Relaxed point defects in S2In2BiAs (P3m1)

Each is one defect in a periodic cell, named by the atoms that it adds and removes. Nearby atoms may have rearranged, and its site needn't be the most stable one. Unless it was free, the lattice is the bulk crystal's, which may come from another functional.

One interstitial Bi atom (As9Bi10In18S18, charge -2, atomic moments summing to 0.5 μB), relaxed in r2SCAN+rVV10:
55
Lattice="11.8031 0 0 5.9015 10.2218 0 0 0 12.5566" pbc="T T T"
S 3.934 0.045 0.139
S 5.976 3.444 0.119
S 11.818 6.744 0.096
S 13.76 10.22 0.146
S 15.69 6.807 0.212
S 7.906 6.991 0.243
In 3.892 2.383 1.14
In 9.813 5.593 1.133
In 7.925 2.307 1.209
In 13.717 5.419 1.186
In 5.948 5.739 1.184
In 11.775 9.034 1.188
In 15.8 9.121 1.181
In 7.685 9.468 1.25
Bi 12.577 2.434 2.078
In 9.9 5.556 3.944
In 4.019 2.329 3.951
In 7.943 2.303 4.001
In 13.884 5.584 3.978
In 5.992 5.66 3.986
In 7.835 9.053 4.012
In 11.826 9.075 3.968
In 15.872 9.065 3.993
In 11.782 2.152 4.696
S 3.952 0.016 5.106
S 11.859 6.766 5.09
S 13.842 10.204 5.1
S 6.009 3.422 5.214
S 4.028 6.803 5.166
S 7.978 6.764 5.157
S 2.172 3.444 5.414
S 9.723 3.467 5.439
S 5.935 9.938 5.513
Bi 2.123 0.958 8.012
Bi 9.764 1.011 7.985
Bi 5.95 1.078 8.008
Bi 11.809 4.678 8.014
Bi 13.785 7.94 7.998
Bi 9.864 7.916 8.081
Bi 3.995 4.521 8.203
Bi 7.819 4.542 8.26
Bi 5.935 7.777 8.264
As 11.852 2.242 9.288
As 4 2.155 9.609
As 7.9 2.154 9.63
As 13.77 5.713 9.625
As 15.715 9.04 9.631
As 11.844 9.06 9.596
As 9.875 5.671 9.691
As 7.916 9.017 9.702
As 5.89 5.579 9.931
In 11.693 2.227 11.964
S 2.414 3.625 12.037
S 5.809 9.76 12.137
S 9.436 3.584 12.228

One interstitial In atom (As9Bi9In19S18, charge +1), relaxed in r2SCAN+rVV10:
55
Lattice="11.8031 0 0 5.9015 10.2218 0 0 0 12.5566" pbc="T T T"
S 7.864 0.002 0.032
S 5.892 3.415 0.03
S 9.847 3.405 0.029
S 7.866 6.841 0.021
S 3.917 0.041 0.165
S 11.816 0.047 0.156
S 13.782 3.48 0.226
In 7.865 2.276 1.149
In 5.891 5.698 1.141
In 9.848 5.697 1.123
In 13.778 5.819 1.203
In 11.84 9.075 1.194
In 15.691 9.073 1.175
In 3.987 2.333 1.29
In 11.76 2.338 1.28
In 7.861 9.047 1.262
In 9.871 5.695 3.942
In 7.9 2.298 3.963
In 11.808 2.292 4.049
In 5.922 5.685 3.961
In 13.792 5.719 3.977
In 7.908 9.075 4.031
In 11.908 9.068 3.983
In 15.723 9.064 3.956
In 3.988 2.274 4.062
S 7.9 6.801 5.144
S 5.904 10.209 5.131
S 9.909 10.196 5.147
S 7.929 0.05 5.162
S 1.997 3.443 5.159
S 5.952 3.435 5.179
S 9.847 3.451 5.162
S 3.96 6.822 5.157
S 11.827 6.808 5.159
Bi 1.949 1.101 7.635
Bi 3.895 4.682 7.923
Bi 5.963 0.992 8.045
Bi 9.709 1.037 7.991
Bi 11.771 4.627 7.994
Bi 5.758 7.879 7.979
Bi 7.832 4.496 8.098
Bi 9.898 7.852 8.05
Bi 13.697 7.931 8.202
As 11.808 2.214 9.292
As 3.886 2.295 9.264
As 7.814 9.077 9.306
As 7.841 2.221 9.632
As 13.753 5.589 9.635
As 5.846 5.661 9.595
As 15.724 9.071 9.647
As 9.806 5.618 9.65
As 11.714 9.06 9.735
In 1.991 1.155 10.965
S 11.813 6.833 12.553
S 15.741 6.835 12.55

One interstitial In atom (As9Bi9In19S18, charge +3), relaxed in r2SCAN+rVV10:
55
Lattice="11.8031 0 0 5.9015 10.2218 0 0 0 12.5566" pbc="T T T"
S 5.886 3.408 0.02
S 9.841 3.386 0.013
S 7.85 6.845 0.013
S 0.069 0.038 0.133
S 3.874 0.039 0.135
S 1.971 3.314 0.172
In 7.86 2.27 1.149
In 9.814 5.672 1.126
In 13.768 5.735 1.08
In 11.846 9.056 1.115
In 15.694 9.067 1.108
In 5.894 5.686 1.153
In 4.025 2.302 1.314
In 11.712 2.303 1.306
In 7.87 9.009 1.305
In 9.851 5.69 3.937
In 13.797 5.728 3.9
In 11.854 9.083 3.929
In 15.75 9.092 3.926
In 7.886 2.304 3.964
In 5.931 5.684 3.969
In 3.99 2.291 4.075
In 11.791 2.309 4.062
In 7.902 9.065 4.066
S 7.903 0.023 5.113
S 11.801 0.002 5.142
S 13.791 3.486 5.118
S 3.957 6.838 5.124
S 11.831 6.823 5.089
S 5.948 3.436 5.191
S 9.831 3.451 5.168
S 7.9 6.797 5.169
S 9.908 10.204 5.152
Bi 1.989 1.197 7.487
Bi 9.73 1.062 8.024
Bi 3.862 4.69 8.047
Bi 5.783 7.904 8.045
Bi 5.969 0.985 8.124
Bi 11.746 4.682 8.113
Bi 7.832 4.5 8.161
Bi 9.932 7.814 8.193
Bi 13.737 7.933 8.173
As 11.89 2.191 9.233
As 7.843 9.252 9.197
As 3.845 2.25 9.269
As 7.861 2.207 9.688
As 5.851 5.689 9.663
As 13.738 5.665 9.722
As 15.72 9.09 9.654
As 9.767 5.597 9.802
As 11.8 9.038 9.778
In 1.977 1.16 10.913
S 7.865 0.012 12.532
S 3.949 6.815 12.523
S 11.777 6.802 12.522

One interstitial In atom (As9Bi9In19S18, charge -1), loosely relaxed in r2SCAN+rVV10:
55
Lattice="11.8031 0 0 5.9015 10.2218 0 0 0 12.5566" pbc="T T T"
S 3.815 0.048 0.082
S 7.909 0.027 0.051
S 5.867 3.451 0.051
S 11.748 0.374 0.683
In 9.673 5.783 0.91
In 13.827 5.773 0.987
In 7.905 2.354 1.09
In 5.867 5.769 1.11
In 11.764 9.157 1.075
In 3.852 2.354 1.162
In 15.665 9.15 1.384
In 7.85 9.172 1.408
In 11.748 3.227 1.467
In 9.934 5.471 3.681
In 13.802 5.565 3.776
In 7.98 2.251 3.896
In 5.961 5.655 3.926
In 11.8 9.095 3.858
In 12.05 1.923 3.997
In 3.917 2.277 3.961
In 7.859 8.965 4.174
In 15.766 8.982 4.161
S 11.816 6.752 4.812
S 5.976 3.366 5.032
S 9.931 3.335 5.062
S 8.002 6.618 5.096
S 3.943 6.671 5.124
S 9.88 10.21 5.126
S 13.74 10.21 5.106
S 2.079 3.49 5.208
S 5.901 9.88 5.519
Bi 1.997 1.083 7.93
Bi 9.757 1.098 7.885
Bi 13.473 7.808 7.916
Bi 10.092 7.861 7.936
Bi 11.822 4.682 7.985
Bi 5.9 7.716 8.023
Bi 5.89 1.115 8.091
Bi 3.958 4.476 8.189
Bi 7.849 4.505 8.154
As 11.763 2.265 9.373
As 7.92 8.975 9.422
As 15.654 8.991 9.382
As 7.91 2.173 9.619
As 9.856 5.696 9.603
As 13.755 5.69 9.629
As 3.875 2.154 9.651
As 11.809 9.096 9.665
As 5.907 5.583 9.792
In 5.849 10.118 10.752
S 9.684 3.517 12.335
S 2.052 3.507 12.422
S 11.777 6.892 12.521
S 15.793 7.037 12.53
S 7.698 7.087 12.512

One interstitial In atom (As9Bi9In19S18, charge -3), loosely relaxed in r2SCAN+rVV10:
55
Lattice="11.8031 0 0 5.9015 10.2218 0 0 0 12.5566" pbc="T T T"
S 13.786 3.532 0.012
S 4.069 6.918 0.008
S 3.803 0.066 0.136
S 11.703 6.801 0.092
S 13.823 10.16 0.112
S 11.657 0.4 0.815
In 9.206 5.843 0.9
In 6.235 5.672 0.988
In 7.876 2.319 1.061
In 13.869 5.83 1.067
In 11.727 9.094 1.077
In 3.862 2.359 1.182
In 15.702 9.013 1.402
In 7.785 9.164 1.372
In 11.662 3.516 1.604
In 10.091 5.477 3.62
In 7.974 2.317 3.884
In 5.806 5.743 3.892
In 13.878 5.653 3.872
In 11.823 9.098 3.865
In 11.942 1.998 3.984
In 3.954 2.295 3.969
In 7.893 8.883 4.123
In 15.717 8.928 4.188
S 11.884 6.807 4.919
S 7.835 0.046 5.089
S 5.976 3.368 5.062
S 8.007 6.581 5.063
S 9.871 10.201 5.101
S 9.904 3.335 5.152
S 2.067 3.477 5.176
S 15.601 6.778 5.447
S 5.923 9.945 5.384
Bi 2.009 1.175 7.787
Bi 9.792 1.036 7.949
Bi 5.935 7.761 7.922
Bi 10.155 7.859 7.911
Bi 11.832 4.564 7.958
Bi 13.498 7.854 7.986
Bi 7.888 4.447 8.07
Bi 3.995 4.476 8.073
Bi 5.897 1.032 8.168
As 7.995 9.064 9.225
As 11.823 2.175 9.407
As 15.73 8.929 9.44
As 9.87 5.66 9.542
As 3.846 2.196 9.59
As 7.926 2.168 9.636
As 13.789 5.624 9.56
As 5.954 5.601 9.663
As 11.778 9.04 9.789
In 6.005 9.877 10.913
S 7.482 7.571 12.066
S 9.742 3.486 12.419
S 5.822 3.273 12.486

One interstitial In atom (As9Bi9In19S18, charge +2, atomic moments summing to 0.6 μB), relaxed in r2SCAN+rVV10:
55
Lattice="11.8031 0 0 5.9015 10.2218 0 0 0 12.5566" pbc="T T T"
S 7.866 0.008 0.006
S 5.895 3.421 0.02
S 9.848 3.404 0.017
S 7.863 6.851 0.009
S 0.037 0.042 0.145
S 3.908 0.039 0.15
S 1.979 3.408 0.188
In 7.867 2.278 1.144
In 5.896 5.702 1.142
In 9.836 5.693 1.123
In 15.694 9.072 1.15
In 13.779 5.772 1.153
In 11.848 9.069 1.166
In 4.009 2.324 1.291
In 11.743 2.327 1.286
In 7.87 9.034 1.282
In 9.861 5.694 3.938
In 13.795 5.729 3.949
In 15.737 9.076 3.948
In 7.894 2.302 3.959
In 5.931 5.689 3.961
In 7.905 9.072 4.048
In 11.878 9.082 3.967
In 3.99 2.286 4.061
In 11.802 2.305 4.051
S 0.001 -0.001 5.13
S 7.916 0.04 5.142
S 13.8 3.466 5.138
S 3.964 6.827 5.149
S 11.825 6.818 5.13
S 5.951 3.44 5.181
S 9.84 3.452 5.162
S 7.903 6.802 5.157
S 9.904 10.207 5.153
Bi 1.957 1.138 7.575
Bi 9.717 1.046 8.019
Bi 3.88 4.678 7.978
Bi 5.761 7.879 8.019
Bi 5.958 0.988 8.079
Bi 7.829 4.492 8.126
Bi 11.751 4.646 8.051
Bi 9.917 7.826 8.108
Bi 13.71 7.923 8.179
As 11.841 2.204 9.284
As 3.862 2.269 9.272
As 7.827 9.147 9.26
As 5.846 5.662 9.632
As 7.842 2.211 9.662
As 9.783 5.606 9.721
As 13.743 5.618 9.669
As 11.754 9.044 9.746
As 15.71 9.069 9.653
In 1.986 1.141 10.93
S 11.806 6.824 12.544
S 15.744 6.829 12.539

One interstitial As atom (As10Bi9In18S18, charge +1), relaxed in r2SCAN+rVV10:
55
Lattice="11.8031 0 0 5.9015 10.2218 0 0 0 12.5566" pbc="T T T"
S 5.881 10.179 0.048
S 9.742 3.371 0.088
S 7.806 6.776 0.13
In 13.744 5.727 0.966
In 3.913 2.224 1.067
In 7.754 2.22 1.119
In 11.767 2.263 1.099
In 5.801 5.625 1.132
In 11.764 9.036 1.058
In 15.677 9.01 1.092
In 9.813 5.658 1.159
In 7.866 9.067 1.187
In 13.834 5.812 3.741
In 4.059 2.199 3.841
In 7.902 2.276 3.894
In 11.829 2.274 3.857
In 5.923 5.652 3.924
In 9.902 5.689 3.941
In 11.827 9.087 3.863
In 15.784 9.086 3.882
In 7.89 9.1 3.974
S 2.077 3.492 4.761
S 7.913 0.001 5.021
S 11.799 0.035 5.07
S 5.946 3.38 5.088
S 9.885 3.4 5.059
S 3.974 6.832 5.083
S 7.898 6.799 5.082
S 11.897 6.837 5.057
S 9.891 10.201 5.097
As 1.924 1.736 7.347
Bi 12.279 4.19 7.531
Bi 4.071 4.72 7.813
Bi 5.877 0.9 7.926
Bi 14.022 8.127 7.949
Bi 6.137 8.041 8.014
Bi 10.149 7.579 8.072
Bi 9.718 1.423 8.242
Bi 7.806 4.482 8.169
As 3.714 2.24 8.981
As 13.846 5.686 9.273
As 5.846 5.783 9.551
As 11.973 8.954 9.592
As 15.994 9.226 9.62
As 7.539 2.203 9.686
As 11.114 3.333 9.779
As 8.19 8.435 9.783
Bi 1.485 0.931 9.936
As 9.695 5.46 9.904
S 3.938 6.798 12.426
S 5.846 3.391 12.494
S 13.745 3.391 12.531
S 11.717 6.78 12.454
S 9.788 10.175 12.494
S 13.74 10.183 12.523

One interstitial As atom (As10Bi9In18S18, charge +3), relaxed in r2SCAN+rVV10:
55
Lattice="11.8031 0 0 5.9015 10.2218 0 0 0 12.5566" pbc="T T T"
S 5.913 3.375 0.045
S 3.939 6.774 0.023
S 7.883 6.775 0
S 5.906 10.192 0.004
S 9.835 10.181 0.007
S 13.794 10.184 0.012
S 9.857 3.378 0.067
S 13.743 3.395 0.064
S 11.811 6.821 0.098
In 3.955 2.22 1.142
In 7.866 9.042 1.133
In 7.859 2.211 1.163
In 11.8 2.196 1.194
In 5.915 5.657 1.153
In 9.821 5.669 1.178
In 13.794 5.677 1.195
In 15.753 9.046 1.151
In 11.814 9.123 1.162
In 3.984 2.234 3.966
In 7.904 2.223 3.977
In 11.841 2.214 3.971
In 5.934 5.668 3.964
In 9.837 5.67 3.957
In 13.827 5.655 3.973
In 15.778 9.046 3.97
In 7.889 9.052 3.95
In 11.839 9.097 3.963
S 2.007 3.372 5.131
S 5.949 3.389 5.145
S 9.88 3.39 5.129
S 11.834 6.807 5.105
S 3.969 6.784 5.169
S 7.897 6.795 5.159
S 5.935 10.19 5.156
S 9.857 10.189 5.156
S 13.817 10.188 5.194
Bi 11.81 4.543 7.465
Bi 9.629 1.074 8.044
Bi 7.757 4.365 8.032
Bi 5.846 7.871 7.992
Bi 9.81 7.993 8.026
Bi 13.67 8.039 7.979
Bi 2.061 1.005 8.061
Bi 3.974 4.327 8.056
Bi 5.834 1.095 8.16
As 11.761 2.355 9.204
As 9.922 5.532 9.296
As 13.69 5.607 9.337
As 5.856 5.622 9.59
As 7.794 8.97 9.629
As 15.684 9.006 9.571
As 3.875 2.179 9.748
As 7.794 2.212 9.72
As 11.755 9.015 9.659
As 11.853 4.437 10.605

One interstitial As atom (As10Bi9In18S18, charge -1), relaxed in r2SCAN+rVV10:
55
Lattice="11.8031 0 0 5.9015 10.2218 0 0 0 12.5566" pbc="T T T"
S 5.812 3.387 0.136
S 11.772 6.837 0.088
S 7.834 6.935 0.14
S 13.733 10.218 0.094
S 3.871 0.043 0.163
S 15.709 6.82 0.183
In 7.821 2.3 1.145
In 13.716 5.557 1.113
In 9.771 5.691 1.126
In 15.806 9.165 1.111
In 3.609 2.351 1.231
In 5.925 5.673 1.18
In 11.747 9.109 1.206
In 7.637 9.368 1.245
As 12.758 1.779 2.078
In 7.967 2.272 3.941
In 13.83 5.549 3.926
In 9.893 5.622 3.933
In 15.892 9.107 3.927
In 4.071 2.332 4.008
In 6.02 5.63 3.983
In 7.904 8.959 4.012
In 11.842 9.087 3.988
In 11.991 2.161 4.436
S 3.984 6.794 5.03
S 3.972 0.004 5.144
S 11.874 6.774 5.077
S 13.872 10.212 5.082
S 6.08 3.405 5.233
S 9.92 3.379 5.187
S 7.98 6.695 5.245
S 2.16 3.46 5.403
S 5.975 10.031 5.406
Bi 13.784 7.969 7.938
Bi 5.936 1.123 8.063
Bi 9.805 1.092 8.13
Bi 11.809 4.64 8.127
Bi 9.872 7.927 8.071
Bi 2.034 1.048 8.156
Bi 3.993 4.523 8.206
Bi 5.93 7.826 8.214
Bi 7.873 4.521 8.262
As 11.822 2.293 9.535
As 13.793 5.791 9.61
As 15.699 9.024 9.625
As 11.859 9.062 9.577
As 3.995 2.197 9.685
As 7.866 2.185 9.719
As 9.867 5.722 9.725
As 7.92 9.011 9.697
As 5.916 5.617 9.858
S 2.244 3.68 12.05
S 5.797 9.837 12.049
In 11.793 2.257 12.271
S 9.569 3.539 12.36

One interstitial As atom (As10Bi9In18S18, charge -3), loosely relaxed in r2SCAN+rVV10:
55
Lattice="11.8031 0 0 5.9015 10.2218 0 0 0 12.5566" pbc="T T T"
In 11.698 1.927 0.008
S 2.05 3.371 0.016
S 5.892 3.291 0.241
S 15.633 6.65 0.178
S 7.814 6.725 0.168
S 11.785 6.77 0.21
S 9.779 10.119 0.213
S 13.843 10.123 0.255
In 3.873 2.182 1.297
In 7.968 2.221 1.283
In 5.834 5.61 1.268
In 9.804 5.599 1.294
In 11.802 9.049 1.299
In 13.647 5.51 1.395
In 15.842 8.927 1.394
In 7.73 9.011 1.377
S 11.398 1.282 2.392
In 11.868 3.482 3.404
In 3.93 2.315 4.091
In 8.051 2.312 4.059
In 5.944 5.698 4.092
In 9.805 5.734 4.075
In 13.982 5.807 4.138
In 11.845 9.14 4.08
In 7.69 9.244 4.228
In 16.016 9.161 4.243
S 3.998 0.04 5.231
S 7.922 0.034 5.188
S 5.987 3.381 5.172
S 2.059 3.503 5.243
S 11.853 6.854 5.197
S 9.884 3.495 5.268
S 7.885 6.838 5.281
S 4.093 6.784 5.463
As 11.846 0.185 5.726
Bi 5.957 7.897 7.989
Bi 9.883 7.875 8.042
Bi 13.766 7.889 7.995
Bi 1.991 1.08 8.182
Bi 5.877 1.109 8.205
Bi 9.76 1.094 8.208
Bi 3.958 4.429 8.203
Bi 11.761 4.471 8.203
Bi 7.816 4.444 8.294
As 13.759 5.681 9.631
As 15.756 8.93 9.576
As 7.922 8.973 9.62
As 11.837 8.981 9.629
As 11.788 2.171 9.716
As 9.819 5.686 9.715
As 3.952 2.197 9.823
As 5.847 5.66 9.762
As 7.807 2.158 9.85
S 5.888 9.585 12.235
S 9.633 3.496 12.434

One interstitial As atom (As10Bi9In18S18, charge +2, atomic moments summing to 0.6 μB), loosely relaxed in r2SCAN+rVV10:
55
Lattice="11.8031 0 0 5.9015 10.2218 0 0 0 12.5566" pbc="T T T"
S 5.908 3.383 0.029
S 9.867 3.385 0.043
S 3.931 6.771 0.013
S 7.886 6.766 0.011
S 5.912 10.208 0.002
S 13.764 3.412 0.112
S 11.816 6.815 0.095
In 7.869 2.225 1.124
In 5.906 5.656 1.15
In 7.87 9.046 1.124
In 11.797 9.121 1.132
In 15.749 9.052 1.119
In 3.97 2.219 1.156
In 11.796 2.214 1.195
In 9.833 5.658 1.178
In 13.792 5.699 1.223
In 7.898 2.255 3.929
In 7.892 9.059 3.938
In 11.812 9.112 3.916
In 15.766 9.058 3.934
In 3.984 2.241 3.967
In 11.839 2.221 3.976
In 5.925 5.675 3.962
In 9.844 5.675 3.962
In 13.816 5.68 3.996
S 2.005 3.384 5.126
S 5.949 3.394 5.129
S 9.873 3.39 5.125
S 7.892 6.804 5.144
S 11.823 6.831 5.105
S 5.928 10.183 5.132
S 9.85 10.198 5.136
S 13.791 10.208 5.099
S 3.968 6.81 5.164
Bi 11.785 4.483 7.502
Bi 9.61 0.96 7.97
Bi 7.747 4.357 8.031
Bi 13.697 8.115 8.026
Bi 2.016 0.983 8.06
Bi 4.022 4.312 8.054
Bi 5.854 7.842 8.075
Bi 9.807 7.97 8.089
Bi 5.822 1.066 8.206
As 11.707 2.306 9.247
As 9.927 5.5 9.337
As 13.709 5.621 9.264
As 5.877 5.575 9.642
As 15.71 9.005 9.645
As 3.829 2.183 9.746
As 7.841 2.182 9.675
As 7.794 8.971 9.677
As 11.752 8.992 9.728
As 11.976 4.498 10.608
S 9.816 10.201 12.54
S 13.788 10.189 12.545

One interstitial As atom (As10Bi9In18S18, charge -2, atomic moments summing to 0.5 μB), relaxed in r2SCAN+rVV10:
55
Lattice="11.8031 0 0 5.9015 10.2218 0 0 0 12.5566" pbc="T T T"
In 11.707 1.927 0.082
S 2.039 3.356 0.056
S 3.874 6.631 0.143
S 7.832 6.687 0.146
S 5.887 3.308 0.203
S 11.796 6.745 0.202
S 9.794 10.121 0.17
S 13.837 10.124 0.213
In 3.897 2.172 1.288
In 7.934 2.211 1.272
In 5.855 5.604 1.284
In 9.823 5.591 1.311
In 7.781 8.971 1.326
In 11.805 9.036 1.271
In 13.691 5.534 1.378
In 15.818 8.917 1.351
S 11.398 1.244 2.477
In 11.834 3.471 3.375
In 8.031 2.288 4.049
In 3.924 2.279 4.08
In 5.936 5.662 4.105
In 9.799 5.712 4.093
In 13.93 5.726 4.138
In 11.833 9.104 4.056
In 15.931 9.071 4.185
In 7.726 9.161 4.166
S 7.909 0.002 5.165
S 2.033 3.427 5.236
S 5.97 3.351 5.177
S 11.845 6.833 5.201
S 9.875 10.218 5.203
S 9.861 3.466 5.27
S 7.869 6.811 5.306
S 4.048 6.748 5.432
As 11.816 0.031 5.682
Bi 5.939 8.054 7.955
Bi 9.898 7.918 8.065
Bi 13.763 7.929 8.055
Bi 5.89 1.123 8.227
Bi 2.01 1.161 8.242
Bi 3.962 4.491 8.183
Bi 7.858 4.48 8.245
Bi 9.754 1.163 8.269
Bi 11.792 4.505 8.255
As 5.89 5.772 9.641
As 7.918 9.024 9.618
As 15.758 8.997 9.614
As 9.82 5.722 9.725
As 13.794 5.708 9.685
As 11.833 9.015 9.688
As 11.793 2.212 9.786
As 3.974 2.267 9.827
As 7.791 2.24 9.866
S 5.9 9.609 12.267
S 9.653 3.471 12.472

One interstitial S atom (As9Bi9In18S19, charge +2), loosely relaxed in r2SCAN+rVV10:
55
Lattice="11.8031 0 0 5.9015 10.2218 0 0 0 12.5566" pbc="T T T"
S 13.667 3.432 0.029
S 15.679 6.899 0.047
S 3.787 0.025 0.056
S 7.739 0.033 0.103
S 5.813 3.442 0.054
S 9.735 3.454 0.057
S 7.795 6.842 0.106
S 11.689 6.875 0.057
S 11.587 0.094 0.381
In 13.692 5.727 1.092
In 3.83 2.305 1.165
In 7.777 2.315 1.203
In 5.806 5.712 1.173
In 9.755 5.708 1.201
In 7.748 9.115 1.219
In 11.656 9.136 1.205
In 11.693 2.431 1.271
In 15.523 9.087 1.319
In 13.697 5.726 3.878
In 3.876 2.315 3.978
In 7.817 2.305 4.022
In 11.747 2.355 4.034
In 5.836 5.685 3.968
In 9.835 5.685 3.992
In 7.824 9.134 3.995
In 11.731 9.153 4.005
In 15.614 9.125 4.083
S 13.731 3.511 5.127
S 7.84 6.826 5.121
S 15.644 6.807 5.135
S 11.791 6.866 5.131
S 3.869 0.056 5.191
S 7.768 0.053 5.244
S 11.741 0.052 5.159
S 5.841 3.44 5.182
S 9.78 3.446 5.221
Bi 5.868 7.703 7.465
Bi 2.043 1.501 7.841
Bi 9.901 1.189 8.134
Bi 10.223 7.694 8.118
Bi 5.964 1.054 8.23
Bi 7.972 4.427 8.169
Bi 4.02 4.511 8.164
Bi 11.868 4.581 8.218
Bi 13.966 7.922 8.614
As 7.929 9.099 8.613
As 6.007 5.833 9.508
As 16.403 9.065 9.51
As 11.927 2.226 9.646
As 3.955 2.224 9.71
As 7.929 2.187 9.789
As 13.889 5.545 9.84
As 9.866 5.609 9.815
As 11.863 9.06 9.872
S 6.768 9.183 10.494

One interstitial S atom (As9Bi9In18S19, charge -2), loosely relaxed in r2SCAN+rVV10:
55
Lattice="11.8031 0 0 5.9015 10.2218 0 0 0 12.5566" pbc="T T T"
In 7.548 9.171 0.003
S 7.656 0.011 0.169
S 9.747 3.422 0.197
S 13.682 3.394 0.211
S 5.807 3.462 0.234
S 11.767 6.804 0.215
S 15.704 6.905 0.233
In 3.855 2.243 1.295
In 11.695 2.181 1.31
In 7.783 2.26 1.28
In 9.753 5.717 1.311
In 13.751 5.684 1.296
In 5.919 5.788 1.286
In 15.648 9.245 1.299
In 11.579 9.051 1.392
S 6.828 9.312 2.391
In 8.948 8.533 3.365
In 11.812 2.111 4.128
In 3.979 2.208 4.09
In 7.893 2.288 4.103
In 9.882 5.601 4.091
In 13.844 5.67 4.081
In 6.042 5.802 4.065
In 12.012 9.187 4.14
In 15.855 9.255 4.128
S 1.996 3.387 5.209
S 5.907 3.49 5.19
S 11.872 6.827 5.188
S 4.004 6.881 5.179
S 4.044 0.001 5.252
S 9.863 3.375 5.3
S 7.987 6.822 5.261
S 7.963 0.118 5.435
S 11.74 0.073 5.51
Bi 11.78 4.611 8.097
Bi 13.702 7.964 8.094
Bi 1.928 1.2 8.202
Bi 9.756 1.209 8.171
Bi 3.894 4.551 8.167
Bi 5.854 7.943 8.163
Bi 9.788 7.949 8.245
Bi 5.838 1.17 8.285
Bi 7.81 4.522 8.259
As 15.659 9.099 9.647
As 11.752 2.374 9.688
As 9.83 5.656 9.745
As 13.728 5.725 9.683
As 7.789 9.131 9.715
As 3.857 2.34 9.801
As 5.82 5.7 9.758
As 11.792 9.056 9.75
As 7.811 2.267 9.85
S 11.255 0.296 12.207
S 7.85 6.608 12.433
S 3.967 0.09 12.538

One interstitial S atom (As9Bi9In18S19, charge -4), loosely relaxed in r2SCAN+rVV10:
55
Lattice="11.8031 0 0 5.9015 10.2218 0 0 0 12.5566" pbc="T T T"
S 3.895 0.147 0.005
In 7.509 9.219 0.134
S 7.512 0.216 0.206
S 11.586 6.83 0.236
S 13.587 3.368 0.293
S 9.611 3.519 0.298
S 5.685 3.593 0.314
In 15.425 9.179 1.127
In 13.672 5.766 1.181
In 5.515 6.135 1.312
In 11.546 2.226 1.365
In 3.821 2.289 1.365
In 7.626 2.447 1.427
In 11.527 9.086 1.387
In 9.568 5.829 1.47
S 6.963 9.612 2.552
In 8.966 8.499 3.472
In 16.169 9.047 3.901
In 6.549 5.423 3.973
In 14.058 5.719 3.982
In 12.091 9.142 4.131
In 4.022 2.148 4.172
In 11.772 2.114 4.173
In 7.873 2.224 4.226
In 9.954 5.575 4.219
S 2.007 3.417 5.137
S 4.285 6.758 5.076
S 12.05 6.798 5.175
S 10.033 10.143 5.302
S 14.071 10.141 5.292
S 9.841 3.342 5.426
S 11.735 0.066 5.545
S 5.896 3.232 5.507
S 8.182 6.916 5.467
Bi 3.909 4.562 8.029
Bi 11.783 4.585 8.003
Bi 1.96 1.148 8.118
Bi 9.763 1.17 8.091
Bi 7.841 4.513 8.135
Bi 5.871 7.941 8.107
Bi 13.7 7.935 8.161
Bi 5.906 1.051 8.268
Bi 9.841 7.954 8.312
As 11.772 2.345 9.581
As 13.738 5.612 9.64
As 5.844 5.66 9.65
As 15.696 9.101 9.63
As 3.901 2.341 9.663
As 9.846 5.588 9.698
As 7.783 9.134 9.719
As 7.836 2.286 9.775
As 11.834 9.017 9.885
S 11.223 0.298 12.266
S 15.234 7.059 12.27
S 7.75 6.716 12.485

One interstitial S atom (As9Bi9In18S19, charge +1, atomic moments summing to 0.7 μB), loosely relaxed in r2SCAN+rVV10:
55
Lattice="11.8031 0 0 5.9015 10.2218 0 0 0 12.5566" pbc="T T T"
S 9.746 3.427 0.043
S 13.675 3.404 0.026
S 11.684 6.869 0.04
S 15.689 6.893 0.036
S 3.802 0.019 0.053
S 7.763 0.028 0.089
S 5.815 3.433 0.055
S 7.793 6.837 0.086
S 11.605 0.075 0.38
In 13.694 5.716 1.05
In 3.837 2.292 1.172
In 7.784 2.306 1.199
In 5.812 5.71 1.169
In 9.75 5.69 1.176
In 7.768 9.101 1.216
In 11.677 9.131 1.186
In 11.7 2.412 1.268
In 15.534 9.077 1.316
In 13.694 5.728 3.836
In 3.88 2.311 3.982
In 7.819 2.305 4.019
In 11.744 2.356 4.031
In 5.837 5.692 3.967
In 9.809 5.68 3.964
In 7.83 9.116 3.999
In 11.735 9.149 3.988
In 15.625 9.122 4.08
S 13.732 3.522 5.103
S 7.834 6.82 5.132
S 11.778 6.848 5.076
S 15.637 6.799 5.118
S 3.874 0.051 5.187
S 7.773 0.051 5.227
S 11.753 0.052 5.154
S 5.843 3.444 5.173
S 9.777 3.451 5.205
Bi 5.821 7.748 7.526
Bi 2.036 1.523 7.847
Bi 10.269 7.723 8.143
Bi 9.894 1.122 8.202
Bi 7.995 4.439 8.212
Bi 3.998 4.548 8.192
Bi 5.973 1.087 8.262
Bi 11.868 4.556 8.281
Bi 13.837 7.91 8.415
As 7.936 9.117 8.602
As 6.01 5.846 9.523
As 16.313 8.994 9.624
As 3.948 2.25 9.712
As 11.938 2.171 9.688
As 7.936 2.211 9.834
As 9.874 5.641 9.851
As 13.876 5.611 9.851
As 11.875 9.099 9.902
S 6.812 9.275 10.482
